Relaxed structures from a DFT study of Co on Pt's site in free-standing monolayer 1T-PtS2

They can include metastable forms and reference structures, such as a clean host or a free molecule. Learned potentials proposed many of the starting structures, and made any amorphous part.

A slab (CoPt24S50, charge +2, net moment 1 μB), relaxed in r2SCAN+rVV10:
75
Lattice="17.6178 0 0 -8.8089 15.2574 0 0 0 18" pbc="T T F"
S 5.284 1.017 7.583
S 8.835 0.997 7.612
S 7.029 4.069 7.585
S 10.577 4.066 7.575
S 5.251 7.14 7.629
S 8.799 7.137 7.587
S 12.362 7.109 7.614
S -3.506 10.159 7.627
S 10.569 10.174 7.587
S -5.277 13.217 7.579
S -1.742 13.214 7.626
S 1.678 0.985 7.675
S 12.398 0.951 7.668
S 15.891 0.997 7.66
S -0.049 4.014 7.702
S 14.183 4.046 7.667
S 3.472 4.057 7.663
S -1.747 7.101 7.673
S 1.731 7.107 7.66
S 0.007 10.167 7.666
S 3.519 10.205 7.66
S 7.033 10.222 7.665
S 1.786 13.22 7.674
S 5.308 13.293 7.705
S 8.794 13.315 7.685
Pt 7.048 0.003 8.847
Pt 1.758 3.041 8.835
Pt 5.271 3.056 8.836
Pt 8.805 3.053 8.828
Pt 12.325 3.056 8.843
Pt 7.04 6.107 8.836
Pt 10.567 6.106 8.829
Pt 8.797 9.165 8.839
Pt 12.33 9.153 8.849
Pt -7.048 12.22 8.822
Pt 7.051 12.213 8.839
Co -8.768 15.237 8.766
Pt -5.297 15.251 8.819
Pt 10.587 0.003 8.895
Pt -0.014 6.076 8.925
Pt 3.516 6.091 8.879
Pt 14.1 6.088 8.895
Pt -1.762 9.149 8.898
Pt 1.763 9.154 8.904
Pt 5.292 9.167 8.879
Pt -3.521 12.204 8.851
Pt 0.005 12.208 8.897
Pt 3.539 12.231 8.926
Pt 14.152 0.051 9.001
Pt 15.84 2.977 8.999
S -7.096 14.271 10.013
S 3.498 2.012 10.096
S 7.031 2.051 10.068
S 10.559 2.067 10.088
S 1.755 5.025 10.141
S 5.299 5.081 10.107
S 8.798 5.091 10.064
S 12.298 5.079 10.088
S -3.547 8.132 10.12
S 0.004 8.126 10.15
S 3.546 8.124 10.119
S 7.057 8.127 10.109
S 10.547 8.143 10.07
S -5.302 11.197 10.078
S -1.775 11.197 10.125
S 5.333 11.223 10.143
S 8.815 11.222 10.101
S -3.538 14.252 10.076
S -0.007 14.263 10.119
S 13.999 2.09 10.186
S -1.775 5.065 10.198
S 1.773 11.19 10.15
S 3.535 14.262 10.2
S -0.459 1.486 10.425
S 7.299 14.92 10.424

A slab (CoPt24S50, charge +2, net moment 1 μB), relaxed in r2SCAN+rVV10:
75
Lattice="17.6178 0 0 -8.8089 15.2574 0 0 0 18" pbc="T T F"
S -3.522 10.17 7.748
S -0.002 10.173 7.746
S -5.295 13.228 7.726
S -1.759 13.224 7.748
S 1.674 0.969 7.778
S 5.267 1.016 7.773
S 8.811 1.018 7.76
S 12.351 1.019 7.784
S 15.934 0.973 7.79
S -0.009 4.055 7.75
S 3.506 4.053 7.775
S 7.044 4.069 7.755
S 10.574 4.067 7.761
S 14.101 4.053 7.783
S -1.765 7.121 7.758
S 1.758 7.122 7.757
S 5.283 7.122 7.756
S 8.807 7.123 7.755
S 12.332 7.118 7.76
S 3.52 10.174 7.758
S 7.052 10.195 7.775
S 10.562 10.189 7.774
S 1.76 13.226 7.759
S 5.294 13.238 7.752
S 8.806 13.323 7.779
Pt 7.037 0 8.994
Pt 10.576 0.003 9.009
Pt 14.133 0.008 9.014
Co 17.61 0.004 8.995
Pt 1.734 3.012 9.001
Pt 15.868 3.016 9.012
Pt 5.283 3.051 8.998
Pt 8.806 3.059 9.008
Pt 12.33 3.054 9.016
Pt -0.004 6.103 9.003
Pt 3.517 6.097 9
Pt 7.05 6.102 9.005
Pt 10.563 6.102 9.008
Pt 14.094 6.098 9.008
Pt -5.29 9.164 8.994
Pt -1.76 9.159 8.995
Pt 1.754 9.159 8.996
Pt 5.288 9.163 9.001
Pt 8.808 9.157 8.999
Pt -7.067 12.245 8.985
Pt -3.526 12.208 8.985
Pt -0.003 12.203 8.995
Pt 3.522 12.209 9.005
Pt 7.068 12.249 9.003
Pt -5.329 15.255 8.985
S -0.005 1.938 10.22
S 3.51 2.023 10.25
S 7.044 2.034 10.244
S -1.758 5.071 10.23
S 1.753 5.066 10.223
S 5.284 5.086 10.244
S -3.528 8.143 10.243
S -0.003 8.138 10.246
S 3.522 8.138 10.244
S 7.046 8.138 10.245
S 10.57 8.14 10.245
S -5.299 11.21 10.217
S -1.771 11.194 10.241
S 1.76 11.192 10.247
S 5.299 11.206 10.225
S -3.548 14.242 10.217
S -0.008 14.242 10.243
S 3.539 14.245 10.229
S -7.137 14.293 10.203
S 7.129 14.292 10.222
S 10.563 2.038 10.253
S 14.098 2.033 10.274
S 8.805 5.088 10.256
S 12.326 5.092 10.253
S 8.812 11.206 10.251

A slab (CoPt24S50, net moment 1 μB), relaxed in r2SCAN+rVV10:
75
Lattice="17.6178 0 0 -8.8089 15.2574 0 0 0 18" pbc="T T F"
S 1.69 0.977 7.792
S 5.269 1.013 7.756
S 8.805 1.014 7.759
S 12.342 1.013 7.759
S 15.921 0.977 7.796
S -0.005 4.058 7.752
S 3.51 4.06 7.756
S 7.04 4.067 7.759
S 10.571 4.066 7.76
S 14.1 4.06 7.759
S -1.765 7.117 7.756
S 1.757 7.117 7.755
S 5.279 7.122 7.759
S 8.806 7.125 7.76
S 12.331 7.121 7.76
S -3.53 10.174 7.756
S -0.004 10.171 7.755
S 3.522 10.174 7.755
S 7.047 10.185 7.758
S 10.564 10.185 7.759
S -5.299 13.228 7.753
S -1.769 13.224 7.755
S 1.762 13.224 7.755
S 5.291 13.229 7.753
S 8.805 13.303 7.796
Pt 3.494 0 8.998
Pt 7.036 0 9
Pt 10.574 0 9.001
Pt 14.117 0 9
Co 17.615 0.001 9.002
Pt 1.745 3.029 8.998
Pt 5.275 3.048 9.001
Pt 12.335 3.048 9.004
Pt 15.866 3.029 9
Pt 8.805 3.05 9.003
Pt -0.004 6.096 8.998
Pt 3.516 6.096 9
Pt 7.042 6.104 9.003
Pt 10.568 6.104 9.003
Pt 14.094 6.096 9.001
Pt -1.767 9.154 8.999
Pt 1.759 9.154 8.998
Pt 5.285 9.161 9
Pt 8.805 9.162 9.003
Pt 12.325 9.161 9.001
Pt -3.534 12.21 8.998
Pt -0.004 12.207 8.998
Pt 3.526 12.21 8.998
Pt 7.056 12.229 9
Pt 10.554 12.229 9.001
S -0.003 1.955 10.203
S 3.51 2.029 10.245
S 7.039 2.034 10.245
S 10.57 2.033 10.246
S 14.101 2.028 10.248
S -1.762 5.072 10.243
S 1.755 5.072 10.241
S 5.279 5.083 10.245
S 8.805 5.086 10.246
S 12.331 5.083 10.246
S -3.529 8.136 10.242
S -0.003 8.133 10.241
S 3.522 8.136 10.241
S 7.044 8.141 10.246
S 10.566 8.141 10.246
S -5.299 11.198 10.243
S -1.769 11.191 10.241
S 1.762 11.191 10.24
S 5.292 11.198 10.242
S 8.805 11.201 10.247
S -3.541 14.245 10.242
S -0.004 14.243 10.241
S 3.533 14.244 10.242
S -7.119 14.281 10.204
S 7.112 14.279 10.205

A slab (CoPt24S50, charge +1), relaxed in r2SCAN+rVV10:
75
Lattice="17.6178 0 0 -8.8089 15.2574 0 0 0 18" pbc="T T F"
S 15.934 1.019 7.728
S -0.03 4.059 7.715
S 14.077 4.078 7.745
S -1.767 7.127 7.744
S 1.76 7.121 7.744
S -3.525 10.168 7.745
S 0.009 10.179 7.743
S -5.317 13.206 7.718
S -1.765 13.223 7.743
S 8.831 13.297 7.741
S 1.642 0.952 7.756
S 5.255 0.999 7.762
S 8.818 1.008 7.775
S 12.376 1.013 7.789
S 3.492 4.053 7.761
S 7.029 4.059 7.774
S 10.56 4.062 7.771
S 5.28 7.132 7.776
S 8.795 7.119 7.774
S 12.326 7.122 7.773
S 3.549 10.199 7.768
S 7.063 10.21 7.793
S 10.564 10.16 7.754
S 1.8 13.232 7.766
S 5.356 13.26 7.783
Co 8.685 15.199 8.903
Pt 10.597 0.006 9.017
Pt 14.185 0.037 9.038
Pt 1.703 2.991 8.953
Pt 5.254 3.034 9.002
Pt 8.797 3.045 9.016
Pt 15.839 3.043 8.976
Pt 12.332 3.058 9.012
Pt -3.524 6.107 8.998
Pt -0.007 6.094 8.978
Pt 3.509 6.093 8.997
Pt 7.034 6.097 9.018
Pt 10.562 6.1 9.013
Pt -5.285 9.157 9.002
Pt -1.757 9.161 8.989
Pt 1.773 9.159 8.988
Pt 5.3 9.171 9.02
Pt 8.812 9.152 9.02
Pt -3.539 12.208 8.978
Pt 0.009 12.217 8.987
Pt 3.566 12.23 9.026
Pt 10.548 12.203 8.987
Pt 7.12 12.259 9.05
Pt -5.37 15.243 8.952
Pt -1.778 15.252 8.996
S -0.053 1.915 10.165
S 3.462 2.002 10.215
S 7.022 2.026 10.248
S 1.739 5.042 10.212
S -1.758 5.076 10.223
S 5.263 5.069 10.249
S 12.332 5.088 10.248
S -3.515 8.144 10.243
S 0.01 8.133 10.221
S 3.527 8.135 10.242
S -5.294 11.202 10.224
S -1.763 11.205 10.221
S 1.779 11.201 10.223
S -3.575 14.247 10.212
S 0.003 14.248 10.239
S -7.18 14.267 10.164
S 10.571 2.04 10.264
S 14.107 2.064 10.269
S 8.797 5.079 10.258
S 7.049 8.133 10.268
S 10.572 8.136 10.253
S 5.331 11.212 10.257
S 8.838 11.182 10.28
S 3.575 14.271 10.252
S 7.144 14.291 10.285

A slab (CoPt24S50, charge +1), relaxed in r2SCAN+rVV10:
75
Lattice="17.6178 0 0 -8.8089 15.2574 0 0 0 18" pbc="T T F"
S 8.809 1.005 7.74
S 7.04 4.064 7.729
S 10.579 4.064 7.729
S 5.274 7.126 7.739
S 8.809 7.129 7.727
S 12.344 7.127 7.74
S 5.266 1.003 7.755
S 12.351 1.003 7.756
S 0.001 4.059 7.781
S 3.501 4.059 7.756
S 14.117 4.059 7.757
S -1.752 7.119 7.766
S 1.752 7.119 7.765
S -3.52 10.18 7.766
S -0.001 10.171 7.779
S 3.519 10.18 7.763
S 7.044 10.195 7.753
S 10.574 10.196 7.755
S -5.293 13.23 7.779
S -1.768 13.216 7.765
S 1.766 13.216 7.763
S 5.291 13.228 7.775
S 1.668 0.963 7.866
S 15.951 0.964 7.867
S 8.81 13.335 7.864
Pt 3.515 0.009 9.035
Pt 14.102 0.008 9.034
Pt 1.764 3.04 9.036
Pt 5.279 3.048 8.982
Pt 12.339 3.048 8.983
Pt 15.856 3.039 9.035
Pt 8.809 3.051 8.972
Pt -3.518 6.101 8.998
Pt 0 6.099 9.018
Pt 3.519 6.101 8.998
Pt 7.047 6.104 8.971
Pt 10.572 6.104 8.972
Pt -5.285 9.16 8.998
Pt -1.763 9.153 9.014
Pt 1.763 9.153 9.012
Pt 5.284 9.16 8.995
Pt 8.809 9.162 8.981
Pt -3.527 12.208 9.017
Pt -0.001 12.208 9.012
Pt 3.525 12.207 9.014
Pt 7.057 12.21 9.03
Pt 10.56 12.212 9.033
Pt -1.767 15.254 8.997
Pt 1.765 15.254 8.996
Co 0.001 0.001 9.19
S 0.001 1.966 10.185
S 7.049 2.043 10.224
S 10.569 2.042 10.224
S 5.294 5.083 10.223
S 8.809 5.086 10.213
S 12.324 5.083 10.224
S -3.537 8.13 10.239
S 3.537 8.131 10.236
S 7.053 8.132 10.222
S 10.563 8.132 10.223
S -7.107 14.275 10.179
S 0 14.255 10.236
S 7.11 14.276 10.163
S 3.537 2.042 10.273
S 14.082 2.041 10.272
S -1.768 5.085 10.262
S 1.769 5.086 10.262
S 0.001 8.134 10.26
S -5.289 11.184 10.261
S -1.765 11.191 10.26
S 1.765 11.19 10.258
S 5.287 11.183 10.259
S 8.808 11.175 10.268
S -3.52 14.246 10.262
S 3.519 14.244 10.261

A slab (CoPt24S50, charge +1, net moment 4 μB), relaxed in r2SCAN+rVV10:
75
Lattice="17.6178 0 0 -8.8089 15.2574 0 0 0 18" pbc="T T F"
S 15.701 1.107 7.498
S 12.312 1.008 7.731
S 0.029 4.057 7.75
S 14.092 4.092 7.731
S 5.31 13.204 7.75
S 5.229 1.001 7.844
S 8.792 1.008 7.796
S 3.507 4.047 7.829
S 7.019 4.063 7.816
S 10.546 4.083 7.767
S -1.755 7.123 7.784
S 1.765 7.116 7.806
S 5.277 7.125 7.821
S 8.799 7.147 7.815
S 12.332 7.14 7.796
S -3.52 10.186 7.823
S 0.004 10.17 7.807
S 3.529 10.171 7.806
S 7.058 10.197 7.829
S 10.557 10.229 7.843
S -1.772 13.214 7.823
S 1.763 13.216 7.784
S 1.679 0.938 7.891
S -5.282 13.222 7.863
S 8.836 13.335 7.89
Co 17.333 0.165 8.736
Pt 14.119 0.018 8.933
Pt 15.853 3.022 8.932
Pt 10.582 0.002 9.017
Pt 8.801 3.052 9.034
Pt 12.327 3.055 8.973
Pt -3.519 6.093 9.016
Pt 0.002 6.085 9.025
Pt 10.566 6.109 9.033
Pt -1.756 9.147 9.048
Pt 1.768 9.151 9.049
Pt 0.01 12.205 9.048
Pt 3.54 12.214 9.025
Pt 7.041 -0.001 9.057
Pt 1.739 3.014 9.052
Pt 5.268 3.044 9.078
Pt 3.518 6.094 9.058
Pt 7.042 6.106 9.056
Pt -5.288 9.16 9.056
Pt 5.291 9.164 9.058
Pt 8.807 9.173 9.077
Pt -7.036 12.245 9.142
Pt -3.514 12.201 9.092
Pt 7.069 12.244 9.051
Pt -5.314 15.229 9.143
S -0.05 1.918 10.193
S 10.589 2.044 10.249
S 14.098 2.032 10.194
S -1.76 5.023 10.234
S 12.334 5.066 10.248
S 3.579 14.27 10.234
S 7.126 14.343 10.191
S 3.497 2.038 10.344
S 7.052 2.034 10.3
S 1.746 5.058 10.283
S 5.284 5.084 10.306
S 8.813 5.084 10.281
S -3.523 8.116 10.281
S 0.002 8.114 10.283
S 3.528 8.135 10.295
S 7.048 8.14 10.306
S 10.573 8.133 10.3
S -5.276 11.166 10.335
S -1.74 11.176 10.309
S 1.784 11.199 10.283
S 5.302 11.217 10.283
S 8.793 11.21 10.343
S -3.499 14.244 10.335
S 0.019 14.251 10.282
S -6.852 14.127 10.502

A slab (CoPt24S50, charge +1), relaxed in r2SCAN+rVV10:
75
Lattice="17.6178 0 0 -8.8089 15.2574 0 0 0 18" pbc="T T F"
S 5.292 1.013 7.737
S 12.328 1.012 7.74
S 0 4.083 7.728
S 3.523 4.076 7.738
S 7.046 4.068 7.743
S 10.574 4.067 7.743
S 14.096 4.073 7.738
S 8.809 7.123 7.742
S 7.04 10.171 7.74
S 10.576 10.171 7.737
S -5.273 13.216 7.726
S 5.272 13.216 7.73
S 1.702 0.983 7.827
S 8.81 1.003 7.766
S 15.914 0.982 7.819
S -1.755 7.126 7.775
S 1.757 7.126 7.778
S 5.273 7.128 7.765
S 12.344 7.127 7.761
S -3.515 10.175 7.775
S 0.001 10.172 7.788
S 3.515 10.174 7.779
S -1.759 13.216 7.777
S 1.76 13.215 7.78
S 8.807 13.291 7.818
Co 0.001 0.001 8.805
Pt 7.043 0.004 9.004
Pt 10.575 0.003 9.006
Pt -1.751 3.046 8.964
Pt 1.752 3.049 8.963
Pt 8.81 3.05 8.99
Pt 12.336 3.05 8.985
Pt 5.284 3.051 8.984
Pt 0 6.096 9.017
Pt 3.525 6.098 9.005
Pt 7.046 6.104 8.99
Pt 10.573 6.104 8.989
Pt 14.094 6.097 9.001
Pt -1.763 9.154 9.028
Pt 1.763 9.154 9.031
Pt 5.29 9.157 9.005
Pt 8.809 9.158 8.984
Pt 12.327 9.157 9.001
Pt -7.047 12.218 8.963
Pt -3.53 12.21 9.016
Pt 0 12.207 9.031
Pt 3.53 12.21 9.021
Pt 7.044 12.218 8.966
Pt 5.294 15.249 8.966
Pt -5.293 15.25 8.962
S 0 1.923 10.13
S -7.143 14.296 10.129
S 7.144 14.296 10.132
S 3.517 2.03 10.22
S 7.042 2.042 10.237
S 10.577 2.042 10.238
S 14.103 2.029 10.222
S -1.765 5.061 10.242
S 1.764 5.061 10.244
S 5.289 5.077 10.237
S 8.81 5.086 10.223
S 12.33 5.078 10.236
S 7.057 8.139 10.238
S 10.562 8.139 10.235
S -5.309 11.199 10.241
S 5.308 11.198 10.247
S 8.809 11.199 10.221
S -3.544 14.255 10.243
S 3.543 14.255 10.247
S -3.536 8.131 10.259
S -0.001 8.127 10.272
S 3.535 8.131 10.263
S -1.772 11.193 10.271
S 1.769 11.193 10.274
S -0.001 14.253 10.263

A slab (CoPt24S50, charge +1), relaxed in HSE06:
75
Lattice="17.6268 0 0 -8.8134 15.2653 0 0 0 18" pbc="T T F"
S 5.282 1.008 7.773
S 8.814 1.007 7.769
S 12.345 1.008 7.773
S 0 4.078 7.786
S 3.514 4.07 7.773
S 7.047 4.069 7.751
S 10.58 4.069 7.752
S 14.113 4.07 7.774
S -1.755 7.127 7.794
S 1.755 7.127 7.794
S 5.278 7.13 7.77
S 8.814 7.129 7.752
S 12.349 7.13 7.771
S -3.519 10.182 7.794
S 0 10.177 7.802
S 3.518 10.182 7.793
S 7.045 10.187 7.773
S 10.582 10.188 7.774
S -5.281 13.226 7.785
S -1.763 13.222 7.793
S 1.763 13.222 7.793
S 5.281 13.226 7.784
S 1.694 0.978 7.892
S 15.935 0.978 7.895
S 8.814 13.311 7.894
Pt 3.529 0.002 9.012
Pt 7.052 0 9.001
Pt 10.575 0 9.001
Pt 14.098 0.002 9.012
Pt 1.766 3.054 9.013
Pt 5.291 3.054 8.985
Pt 8.814 3.053 8.978
Pt 12.337 3.054 8.985
Pt 15.862 3.054 9.014
Pt -3.525 6.107 9.002
Pt 0 6.108 9.021
Pt 3.525 6.107 9.002
Pt 7.051 6.106 8.979
Pt 10.576 6.106 8.979
Pt -5.287 9.159 9.002
Pt -1.763 9.159 9.022
Pt 1.763 9.159 9.022
Pt 5.287 9.159 9.001
Pt 8.813 9.157 8.986
Pt -7.05 12.21 9.013
Pt -3.523 12.211 9.02
Pt 0 12.212 9.021
Pt 3.523 12.211 9.02
Pt 7.051 12.209 9.012
Co 0.002 0.001 9.052
S 0.001 1.966 10.131
S -7.11 14.284 10.13
S 7.111 14.284 10.126
S 3.54 2.044 10.234
S 7.053 2.044 10.208
S 10.574 2.044 10.208
S 14.087 2.043 10.234
S -1.77 5.085 10.239
S 1.77 5.085 10.238
S 5.297 5.086 10.209
S 8.813 5.089 10.198
S 12.33 5.085 10.209
S -3.535 8.136 10.229
S 0 8.139 10.249
S 3.536 8.136 10.229
S 7.057 8.136 10.209
S 10.569 8.136 10.209
S -5.294 11.19 10.238
S -1.765 11.196 10.248
S 1.765 11.196 10.248
S 5.294 11.19 10.237
S 8.813 11.179 10.234
S -3.523 14.255 10.237
S 0 14.259 10.228
S 3.524 14.255 10.237

A slab (CoPt24S50, charge +1, net moment 4 μB), relaxed in HSE06:
75
Lattice="17.6268 0 0 -8.8134 15.2653 0 0 0 18" pbc="T T F"
S 15.691 1.115 7.511
S 12.317 1.006 7.746
S 14.099 4.091 7.746
S 8.795 1.006 7.813
S 0.029 4.064 7.772
S 3.508 4.051 7.848
S 7.021 4.065 7.831
S 10.55 4.084 7.78
S -1.757 7.128 7.807
S 1.764 7.122 7.829
S 5.277 7.128 7.839
S 8.802 7.149 7.831
S 12.338 7.143 7.813
S -3.522 10.19 7.845
S 0.002 10.174 7.834
S 3.526 10.174 7.829
S 7.057 10.198 7.848
S -1.774 13.217 7.845
S 1.76 13.22 7.807
S 5.306 13.205 7.772
S 1.699 0.954 7.894
S 5.233 0.999 7.862
S 10.562 10.231 7.862
S -5.285 13.226 7.886
S 8.835 13.313 7.894
Co 17.351 0.157 8.766
Pt 14.116 0.017 8.929
Pt 15.855 3.029 8.929
Pt 10.584 0 9.015
Pt 8.804 3.053 9.028
Pt 12.33 3.056 8.967
Pt 0.001 6.09 9.027
Pt 10.57 6.111 9.028
Pt 14.103 6.096 9.015
Pt 3.538 12.216 9.027
Pt 1.744 3.025 9.053
Pt 5.272 3.046 9.074
Pt 3.519 6.098 9.058
Pt 7.044 6.108 9.052
Pt -5.291 9.162 9.056
Pt -1.759 9.15 9.053
Pt 1.766 9.155 9.054
Pt 5.29 9.166 9.058
Pt 8.81 9.174 9.074
Pt -7.037 12.242 9.143
Pt -3.515 12.204 9.094
Pt 0.008 12.21 9.053
Pt 7.064 12.239 9.053
Pt -5.309 15.235 9.143
Pt -1.769 15.263 9.056
S -0.044 1.935 10.187
S 10.593 2.045 10.223
S 14.101 2.034 10.169
S -1.763 5.022 10.214
S 12.337 5.066 10.223
S 3.58 14.278 10.214
S 7.113 14.333 10.188
S 3.503 2.04 10.322
S 7.056 2.036 10.276
S 1.746 5.064 10.265
S 5.287 5.086 10.283
S 8.817 5.084 10.255
S -3.529 8.117 10.261
S -0.001 8.117 10.268
S 3.529 8.137 10.278
S 7.051 8.141 10.283
S 10.577 8.133 10.276
S -5.281 11.17 10.316
S -1.743 11.181 10.294
S 1.782 11.204 10.268
S 5.299 11.217 10.266
S 8.796 11.208 10.322
S -3.503 14.25 10.316
S 0.018 14.26 10.261
S -6.85 14.129 10.489

A slab (CoPt24S50, charge +1, net moment 2 μB), relaxed in HSE06:
75
Lattice="17.6268 0 0 -8.8134 15.2653 0 0 0 18" pbc="T T F"
S 5.277 1.009 7.772
S 8.81 1.008 7.773
S 12.343 1.011 7.775
S -0.005 4.081 7.774
S 3.509 4.07 7.77
S 7.043 4.07 7.755
S 10.578 4.07 7.758
S 14.109 4.07 7.775
S -1.76 7.13 7.79
S 1.753 7.13 7.788
S 5.275 7.132 7.77
S 8.811 7.131 7.755
S 12.346 7.131 7.773
S -3.522 10.183 7.79
S -0.004 10.179 7.799
S 3.515 10.183 7.788
S 7.043 10.191 7.771
S 10.578 10.191 7.772
S -5.285 13.228 7.775
S -1.766 13.224 7.79
S 1.759 13.225 7.791
S 5.277 13.229 7.774
S 1.699 0.984 7.852
S 15.918 0.987 7.85
S 8.811 13.303 7.852
Pt 3.519 0.002 9
Pt 7.046 0.002 9
Pt 10.574 0.002 9.002
Pt 14.1 0.003 9.002
Co 17.62 0.004 9
Pt 1.757 3.053 9
Pt 5.286 3.055 8.985
Pt 8.81 3.055 8.983
Pt 12.334 3.056 8.99
Pt 15.861 3.054 9.002
Pt -0.003 6.109 9.013
Pt 3.521 6.107 8.999
Pt 7.047 6.108 8.98
Pt 10.573 6.108 8.983
Pt 14.099 6.107 9.002
Pt -1.766 9.161 9.019
Pt 1.76 9.161 9.018
Pt 5.285 9.162 8.999
Pt 8.81 9.16 8.985
Pt 12.335 9.162 9.001
Pt -3.527 12.213 9.015
Pt -0.003 12.214 9.019
Pt 3.521 12.214 9.014
Pt 7.048 12.217 9
Pt 10.571 12.217 9
S -7.118 14.286 10.15
S -0.004 1.97 10.151
S 3.529 2.042 10.225
S 7.047 2.045 10.211
S 10.571 2.045 10.214
S 14.091 2.042 10.23
S -1.769 5.079 10.23
S 1.764 5.078 10.227
S 5.292 5.087 10.209
S 8.809 5.091 10.201
S 12.328 5.088 10.214
S -3.539 8.138 10.229
S -0.003 8.138 10.243
S 3.532 8.137 10.226
S 7.054 8.139 10.209
S 10.566 8.14 10.211
S -5.303 11.198 10.229
S -1.77 11.199 10.245
S 1.764 11.199 10.244
S 5.298 11.199 10.227
S 8.81 11.188 10.225
S -3.536 14.259 10.229
S -0.004 14.261 10.229
S 3.53 14.258 10.23
S 7.106 14.284 10.151

A slab (CoPt24S50, net moment 1 μB), relaxed in HSE06:
75
Lattice="17.6268 0 0 -8.8134 15.2653 0 0 0 18" pbc="T T F"
S 1.711 0.988 7.805
S 5.276 1.014 7.779
S 8.814 1.016 7.779
S 12.351 1.014 7.779
S 15.916 0.989 7.804
S 0 4.062 7.773
S 3.517 4.062 7.779
S 7.048 4.069 7.78
S 10.579 4.069 7.78
S 14.11 4.063 7.779
S -1.762 7.121 7.775
S 1.762 7.121 7.775
S 5.286 7.125 7.779
S 8.813 7.127 7.78
S 12.341 7.125 7.779
S -3.527 10.179 7.775
S 0 10.177 7.775
S 3.527 10.179 7.775
S 7.054 10.188 7.779
S 10.573 10.189 7.779
S -5.296 13.234 7.773
S -1.765 13.231 7.775
S 1.766 13.231 7.775
S 5.296 13.234 7.773
S 8.814 13.29 7.805
Co 0 0.001 9
Pt 3.503 0 9
Pt 7.045 0 9
Pt 10.583 0 9
Pt 14.124 0 9
Pt -1.752 3.034 9
Pt 1.752 3.034 9
Pt 5.283 3.05 9.003
Pt 12.344 3.05 9.003
Pt 8.814 3.052 9.003
Pt -3.522 6.101 9
Pt 0 6.1 8.998
Pt 3.522 6.101 9
Pt 7.05 6.107 9.003
Pt 10.577 6.107 9.003
Pt -5.291 9.164 9
Pt -1.764 9.159 8.998
Pt 1.764 9.159 8.998
Pt 5.291 9.164 9
Pt 8.814 9.165 9.003
Pt -7.062 12.231 9
Pt -3.53 12.215 8.997
Pt 0 12.214 8.997
Pt 3.531 12.215 8.997
Pt 7.062 12.231 9
S 0 1.976 10.196
S 3.518 2.031 10.227
S 7.048 2.034 10.225
S 10.579 2.034 10.225
S 14.109 2.031 10.227
S -1.76 5.077 10.222
S 1.76 5.077 10.222
S 5.286 5.086 10.225
S 8.814 5.088 10.226
S 12.341 5.086 10.225
S -3.527 8.141 10.221
S 0 8.138 10.22
S 3.527 8.141 10.221
S 7.052 8.144 10.225
S 10.575 8.144 10.225
S -5.297 11.203 10.221
S -1.766 11.197 10.22
S 1.766 11.197 10.22
S 5.297 11.203 10.221
S 8.814 11.203 10.227
S 0 14.25 10.221
S -7.103 14.277 10.195
S -3.537 14.251 10.221
S 3.537 14.251 10.221
S 7.103 14.277 10.195

A slab (CoPt24S50, charge +2, net moment 1 μB), relaxed in HSE06:
75
Lattice="17.6268 0 0 -8.8134 15.2653 0 0 0 18" pbc="T T F"
S 7.039 4.061 7.73
S 10.587 4.061 7.73
S 8.813 7.133 7.728
S 5.269 0.995 7.784
S 8.814 0.996 7.755
S 12.359 0.996 7.785
S -0.001 4.082 7.818
S 3.5 4.067 7.778
S 14.126 4.068 7.779
S -1.749 7.135 7.805
S 1.749 7.135 7.805
S 5.272 7.132 7.753
S 12.354 7.133 7.753
S -3.513 10.187 7.807
S 0 10.178 7.822
S 3.513 10.187 7.807
S 7.044 10.198 7.78
S 10.582 10.198 7.779
S -5.29 13.229 7.836
S -1.76 13.212 7.807
S 1.762 13.212 7.808
S 5.291 13.23 7.838
S 1.686 0.978 7.891
S 15.94 0.98 7.892
S 8.813 13.316 7.884
Pt 7.058 0 9.004
Pt 10.57 0 9.004
Pt 8.813 3.05 8.953
Pt 1.771 3.062 9.045
Pt 5.293 3.056 8.981
Pt 12.333 3.057 8.981
Pt 15.855 3.063 9.047
Pt -3.529 6.112 8.999
Pt 0 6.118 9.041
Pt 3.528 6.111 8.999
Pt 7.05 6.104 8.954
Pt 10.576 6.104 8.954
Pt 8.813 9.149 8.98
Pt -1.763 9.161 9.04
Pt 1.763 9.161 9.04
Pt 5.288 9.152 9.001
Pt 12.338 9.153 9.001
Pt -3.518 12.209 9.045
Pt 0.001 12.211 9.042
Pt 3.519 12.208 9.046
Pt 7.058 12.202 9.047
Pt 10.569 12.202 9.046
Co 0 0.007 9.09
Pt 3.521 0.005 9.052
Pt 14.106 0.006 9.054
S -0.001 1.969 10.105
S -7.119 14.279 10.14
S 7.12 14.279 10.141
S 3.549 2.054 10.249
S 7.059 2.052 10.198
S 10.569 2.053 10.199
S 5.305 5.086 10.195
S 8.813 5.085 10.17
S 12.321 5.087 10.196
S -3.544 8.132 10.234
S 3.544 8.13 10.235
S 7.063 8.122 10.197
S 10.564 8.123 10.197
S -5.297 11.174 10.248
S 5.297 11.173 10.249
S -3.512 14.265 10.245
S 0.001 14.268 10.241
S 3.513 14.264 10.246
S 14.077 2.055 10.251
S -1.783 5.1 10.253
S 1.782 5.098 10.253
S 0 8.143 10.269
S -1.763 11.196 10.272
S 1.764 11.195 10.272
S 8.814 11.159 10.25
